Relaxed surfaces of CaDyNi4P4 (P4/mmm)

Miller indices refer to the conventional cell with roughly a = 3.9 Å, c = 9.4 Å. A slab's termination, or an adsorbate's site, needn't be the most stable one. Unless it was free, the lattice is the bulk crystal's, which may come from another functional.

A (103) slab with H added as an adsorbate (Ca8Dy8HNi32P32), relaxed in r2SCAN with the first 40 atoms held:
81
Lattice="7.7429 0 0 0 14.8836 0 0 0 23.8414" pbc="T T F"
P 0 0.459 6.743
P 3.871 0.459 6.743
P 1.936 8.032 6.726
P 5.807 8.032 6.726
Ni 0 2.696 6.756
Ni 3.871 2.696 6.756
Ni 1.936 10.242 6.835
Ni 5.807 10.242 6.835
Ca 0 5.854 6.887
Ca 3.871 5.854 6.887
Dy 1.936 13.288 7.126
Dy 5.807 13.288 7.126
P 1.936 3.594 7.19
P 5.807 3.594 7.19
P 0 11.141 7.194
P 3.871 11.141 7.194
Ni 1.936 1.297 7.504
Ni 5.807 1.297 7.504
Ni 0 8.82 7.539
Ni 3.871 8.82 7.539
Ni 1.936 7.271 8.854
Ni 5.807 7.271 8.854
Ni 0 14.702 8.918
Ni 3.871 14.702 8.918
P 1.936 5.041 9.074
P 5.807 5.041 9.074
P 0 12.462 9.178
P 3.871 12.462 9.178
Ca 0 2.789 9.455
Ca 3.871 2.789 9.455
Dy 1.936 10.218 9.508
Dy 5.807 10.218 9.508
P 1.936 0.54 9.743
P 5.807 0.54 9.743
P 0 8.019 9.705
P 3.871 8.019 9.705
Ni 0 5.748 10.03
Ni 3.871 5.748 10.03
Ni 1.936 13.135 10.091
Ni 5.807 13.135 10.091
Ni 1.936 4.328 11.232
Ni 5.807 4.294 11.255
Ni 3.902 11.698 11.279
Ni 7.713 11.698 11.279
P 1.936 2.048 11.555
P 5.807 2.01 11.564
P 3.879 9.443 11.626
P 7.735 9.443 11.626
Dy 1.936 7.227 11.825
Dy 5.807 7.233 11.828
Ca 0.071 14.667 12.019
Ca 3.801 14.667 12.019
P 3.878 4.995 12.16
P 7.736 4.995 12.16
P 1.936 12.383 12.22
P 5.807 12.423 12.27
Ni 3.91 2.749 12.421
Ni 7.704 2.749 12.421
Ni 1.936 10.151 12.482
Ni 5.807 10.191 12.504
Ni 5.807 1.297 13.778
Ni 3.877 8.662 13.799
Ni 7.738 8.662 13.799
P 3.873 6.323 14.14
P 7.741 6.323 14.14
Dy 1.936 4.166 14.175
Dy 5.807 4.174 14.224
P 5.807 13.891 14.176
Ca 0.076 11.692 14.449
Ca 3.795 11.692 14.449
Ni 1.936 7.228 14.489
Ni 5.807 7.243 14.5
P 0.013 2.138 14.611
P 3.859 2.138 14.611
P 1.936 9.433 14.603
P 5.807 9.459 14.623
Ni 3.946 14.783 14.826
Ni 7.669 14.783 14.826
Ni 1.936 1.247 14.876
P 1.936 14.005 15.454
H 1.936 14.034 16.89

A (103) slab with H added as an adsorbate (Ca8Dy8HNi32P32), relaxed in r2SCAN with the first 40 atoms held:
81
Lattice="7.7429 0 0 0 14.8836 0 0 0 23.8414" pbc="T T F"
P 0 0.459 6.743
P 3.871 0.459 6.743
P 1.936 8.032 6.726
P 5.807 8.032 6.726
Ni 0 2.696 6.756
Ni 3.871 2.696 6.756
Ni 1.936 10.242 6.835
Ni 5.807 10.242 6.835
Ca 0 5.854 6.887
Ca 3.871 5.854 6.887
Dy 1.936 13.288 7.126
Dy 5.807 13.288 7.126
P 1.936 3.594 7.19
P 5.807 3.594 7.19
P 0 11.141 7.194
P 3.871 11.141 7.194
Ni 1.936 1.297 7.504
Ni 5.807 1.297 7.504
Ni 0 8.82 7.539
Ni 3.871 8.82 7.539
Ni 1.936 7.271 8.854
Ni 5.807 7.271 8.854
Ni 0 14.702 8.918
Ni 3.871 14.702 8.918
P 1.936 5.041 9.074
P 5.807 5.041 9.074
P 0 12.462 9.178
P 3.871 12.462 9.178
Ca 0 2.789 9.455
Ca 3.871 2.789 9.455
Dy 1.936 10.218 9.508
Dy 5.807 10.218 9.508
P 1.936 0.54 9.743
P 5.807 0.54 9.743
P 0 8.019 9.705
P 3.871 8.019 9.705
Ni 0 5.748 10.03
Ni 3.871 5.748 10.03
Ni 1.936 13.135 10.091
Ni 5.807 13.135 10.091
Ni 5.807 4.301 11.226
Ni 1.936 4.33 11.263
Ni 3.873 11.714 11.312
Ni 7.742 11.714 11.312
P 1.936 2.041 11.596
P 5.807 2.039 11.604
P 0.004 9.445 11.637
P 3.867 9.445 11.637
Dy 5.807 7.237 11.81
Dy 1.936 7.237 11.868
Ca 0.003 14.675 11.889
Ca 3.868 14.675 11.889
P 3.878 5.004 12.152
P 7.737 5.004 12.152
P 1.936 12.418 12.271
P 5.807 12.431 12.268
Ni 0.005 2.776 12.434
Ni 3.867 2.776 12.434
Ni 1.936 10.177 12.508
Ni 5.807 10.203 12.462
Ni 1.936 1.296 13.844
Ni 5.807 1.291 13.828
Ni 0.02 8.607 13.786
Ni 3.852 8.607 13.786
P 3.9 6.34 14.061
P 7.714 6.34 14.061
Dy 5.807 4.184 14.211
P 1.936 13.877 14.157
P 5.807 13.874 14.16
Dy 1.936 4.227 14.327
Ni 5.807 7.23 14.502
Ca 0.002 11.597 14.451
Ca 3.87 11.597 14.451
P 0.002 2.133 14.603
P 3.87 2.133 14.603
P 1.936 9.359 14.626
P 5.807 9.422 14.582
Ni 0 14.777 14.587
Ni 3.872 14.777 14.587
Ni 1.936 7.105 14.747
H 1.936 6.002 15.841

A (103) slab with S added as an adsorbate (Ca8Dy8Ni32P32S), relaxed in r2SCAN with the first 40 atoms held:
81
Lattice="7.7429 0 0 0 14.8836 0 0 0 23.8414" pbc="T T F"
P 0 0.459 6.743
P 3.871 0.459 6.743
P 1.936 8.032 6.726
P 5.807 8.032 6.726
Ni 0 2.696 6.756
Ni 3.871 2.696 6.756
Ni 1.936 10.242 6.835
Ni 5.807 10.242 6.835
Ca 0 5.854 6.887
Ca 3.871 5.854 6.887
Dy 1.936 13.288 7.126
Dy 5.807 13.288 7.126
P 1.936 3.594 7.19
P 5.807 3.594 7.19
P 0 11.141 7.194
P 3.871 11.141 7.194
Ni 1.936 1.297 7.504
Ni 5.807 1.297 7.504
Ni 0 8.82 7.539
Ni 3.871 8.82 7.539
Ni 1.936 7.271 8.854
Ni 5.807 7.271 8.854
Ni 0 14.702 8.918
Ni 3.871 14.702 8.918
P 1.936 5.041 9.074
P 5.807 5.041 9.074
P 0 12.462 9.178
P 3.871 12.462 9.178
Ca 0 2.789 9.455
Ca 3.871 2.789 9.455
Dy 1.936 10.218 9.508
Dy 5.807 10.218 9.508
P 1.936 0.54 9.743
P 5.807 0.54 9.743
P 0 8.019 9.705
P 3.871 8.019 9.705
Ni 0 5.748 10.03
Ni 3.871 5.748 10.03
Ni 1.936 13.135 10.091
Ni 5.807 13.135 10.091
Ni 1.938 4.34 11.258
Ni 5.805 4.34 11.258
Ni 0 11.722 11.305
Ni 3.871 11.717 11.306
P 1.935 2.049 11.595
P 5.808 2.049 11.595
P 3.871 9.449 11.632
P 0 9.454 11.609
Dy 1.933 7.247 11.819
Dy 5.81 7.247 11.819
Ca 0 14.664 11.869
Ca 3.871 14.674 11.873
P 0 4.987 12.193
P 3.871 5.01 12.168
P 1.941 12.416 12.261
P 5.802 12.416 12.261
Ni 3.871 2.787 12.442
Ni 0 2.741 12.517
Ni 1.932 10.187 12.486
Ni 5.811 10.187 12.486
Ni 1.934 1.277 13.802
Ni 5.809 1.277 13.802
Ni 0 8.69 13.774
Ni 3.871 8.666 13.794
P 0 6.404 14.047
P 3.871 6.336 14.14
P 1.954 13.859 14.128
P 5.789 13.859 14.128
Dy 1.926 4.213 14.31
Dy 5.817 4.213 14.31
Ni 1.936 7.255 14.487
Ni 5.806 7.255 14.487
Ca 0 11.616 14.467
Ca 3.871 11.615 14.466
P 0 1.966 14.6
P 3.871 2.14 14.611
P 1.937 9.46 14.62
P 5.806 9.46 14.62
Ni 0 14.694 14.581
Ni 3.871 14.788 14.571
S 0 3.439 16.13

A (103) slab with S added as an adsorbate (Ca8Dy8Ni32P32S), relaxed in r2SCAN with the first 40 atoms held:
81
Lattice="7.7429 0 0 0 14.8836 0 0 0 23.8414" pbc="T T F"
P 0 0.459 6.743
P 3.871 0.459 6.743
P 1.936 8.032 6.726
P 5.807 8.032 6.726
Ni 0 2.696 6.756
Ni 3.871 2.696 6.756
Ni 1.936 10.242 6.835
Ni 5.807 10.242 6.835
Ca 0 5.854 6.887
Ca 3.871 5.854 6.887
Dy 1.936 13.288 7.126
Dy 5.807 13.288 7.126
P 1.936 3.594 7.19
P 5.807 3.594 7.19
P 0 11.141 7.194
P 3.871 11.141 7.194
Ni 1.936 1.297 7.504
Ni 5.807 1.297 7.504
Ni 0 8.82 7.539
Ni 3.871 8.82 7.539
Ni 1.936 7.271 8.854
Ni 5.807 7.271 8.854
Ni 0 14.702 8.918
Ni 3.871 14.702 8.918
P 1.936 5.041 9.074
P 5.807 5.041 9.074
P 0 12.462 9.178
P 3.871 12.462 9.178
Ca 0 2.789 9.455
Ca 3.871 2.789 9.455
Dy 1.936 10.218 9.508
Dy 5.807 10.218 9.508
P 1.936 0.54 9.743
P 5.807 0.54 9.743
P 0 8.019 9.705
P 3.871 8.019 9.705
Ni 0 5.748 10.03
Ni 3.871 5.748 10.03
Ni 1.936 13.135 10.091
Ni 5.807 13.135 10.091
Ni 1.936 4.323 11.241
Ni 5.807 4.328 11.247
Ni 0 11.722 11.318
Ni 3.871 11.722 11.318
P 1.936 2.037 11.579
P 5.807 2.041 11.588
P 0.001 9.451 11.63
P 3.871 9.451 11.63
Dy 1.936 7.227 11.808
Dy 5.807 7.241 11.824
Ca 3.875 14.672 11.879
Ca 7.739 14.672 11.879
P 0 4.994 12.157
P 3.872 4.994 12.157
P 1.936 12.423 12.293
P 5.807 12.423 12.275
Ni 0.002 2.759 12.419
Ni 3.87 2.759 12.419
Ni 5.807 10.199 12.493
Ni 1.936 10.181 12.555
Ni 1.936 1.302 13.806
Ni 5.807 1.294 13.825
Ni 0.007 8.636 13.778
Ni 3.864 8.636 13.778
P 3.879 6.327 14.135
P 7.735 6.327 14.135
P 1.936 13.91 14.101
P 5.807 13.889 14.14
Dy 1.936 4.178 14.211
Dy 5.807 4.181 14.216
Ni 1.936 7.19 14.515
Ni 5.807 7.235 14.496
P 0.001 2.135 14.592
P 3.871 2.135 14.592
P 1.936 9.354 14.611
P 5.807 9.444 14.616
Ca 3.874 11.643 14.568
Ca 7.74 11.643 14.568
Ni 0.002 14.789 14.574
Ni 3.869 14.789 14.574
S 1.936 10.623 16.268
